Relaxed structures: AlAs0.8125P0.1875/In0.0625Al0.5Ga0.4375As0.8125P0.1875 on In0.125Ga0.875As(001)

Each layer is strained to the substrate's lattice, and an alloy is one quasirandom cell.

A superlattice of the two layers (Al38As40Ga9InP8), relaxed in r2SCAN:
96
Lattice="8.0681 0 0 0 8.0681 0 0 0 33.4059" pbc="T T T"
Al 0.009 4.044 0.693
Al 4.029 4.038 0.688
Al 4.041 8.063 0.674
Al 8.065 8.057 0.678
As 2.022 4.046 2.098
As 6.05 4.043 2.088
As 2.022 8.057 2.077
As 6.05 8.059 2.087
Al 2.016 2.013 3.472
Al 6.055 2.017 3.474
Al 2.056 6.055 3.512
Al 6.015 6.051 3.51
As 0.002 2.016 4.884
As 4.035 2.016 4.863
As 0.001 6.053 4.882
P 4.036 6.053 4.862
Al 4.035 4.077 6.218
Al 4.036 8.026 6.22
Al 0.001 4.037 6.286
Al 0.001 8.066 6.288
As 2.043 4.041 7.656
As 6.027 4.041 7.657
As 2.043 8.062 7.656
As 6.027 8.062 7.657
Al 2.071 2.018 9.054
Al 5.998 2.017 9.056
Al 2.065 6.052 9.064
Al 6.004 6.053 9.066
As 0.002 2.016 10.413
P 4.033 2.017 10.417
As 0.002 6.054 10.413
P 4.033 6.053 10.419
Al 4.031 0.001 11.734
Al 4.035 4.035 11.728
Al 0 4.041 11.81
Al 0.004 8.063 11.817
As 2.043 4.043 13.17
As 6.025 4.044 13.171
As 2.044 8.062 13.19
As 6.025 8.061 13.173
Al 2.029 2.03 14.568
Al 6.037 2.019 14.557
Al 2.073 6.041 14.602
Al 5.996 6.052 14.593
As 8.065 6.044 15.942
As 4.039 2.021 15.974
As 8.062 2.026 15.952
P 4.038 6.045 15.967
Ga 4.071 4.075 17.345
Al 4.03 8.021 17.318
Al 0.002 8.063 17.335
Al 8.025 4.041 17.361
As 2.017 4.047 18.723
P 6.046 4.054 18.706
As 2.019 8.054 18.742
As 6.046 8.052 18.713
Al 6.045 2.065 20.033
Ga 2.021 2.03 20.127
Al 6.051 6.007 20.09
Al 2.014 6.038 20.153
As 4.072 2.033 21.479
As 8.025 2.032 21.484
As 4.052 6.036 21.519
As 8.045 6.037 21.525
Ga 4.063 0.021 22.883
Al 8.036 0.014 22.891
Ga 4.094 4.015 22.925
Ga 8.003 4.021 22.937
As 2.02 0.086 24.237
As 2.021 3.954 24.24
P 6.04 4.039 24.324
As 6.044 8.059 24.331
Ga 2.022 2.029 25.716
Ga 6.046 2.065 25.673
Al 6.005 6.001 25.715
In 2.057 6.046 25.762
As 4.052 2.026 27.109
As 8.052 2.032 27.105
P 4.15 6.03 27.194
As 7.951 6.035 27.19
Al 8.038 0.016 28.511
Ga 4.095 4.049 28.53
Al 4.072 8.035 28.482
Al 8.009 4.016 28.559
As 6.046 0.015 29.93
As 2.023 4.039 29.883
P 6.048 4.019 29.926
As 2.027 8.061 29.861
Ga 2.026 2.015 31.281
Al 6.046 2.062 31.288
Al 6.053 6.006 31.263
Al 2.02 6.053 31.284
As 0.001 2.024 32.693
As 4.037 2.023 32.697
As 4.041 6.044 32.677
As 8.066 6.042 32.674
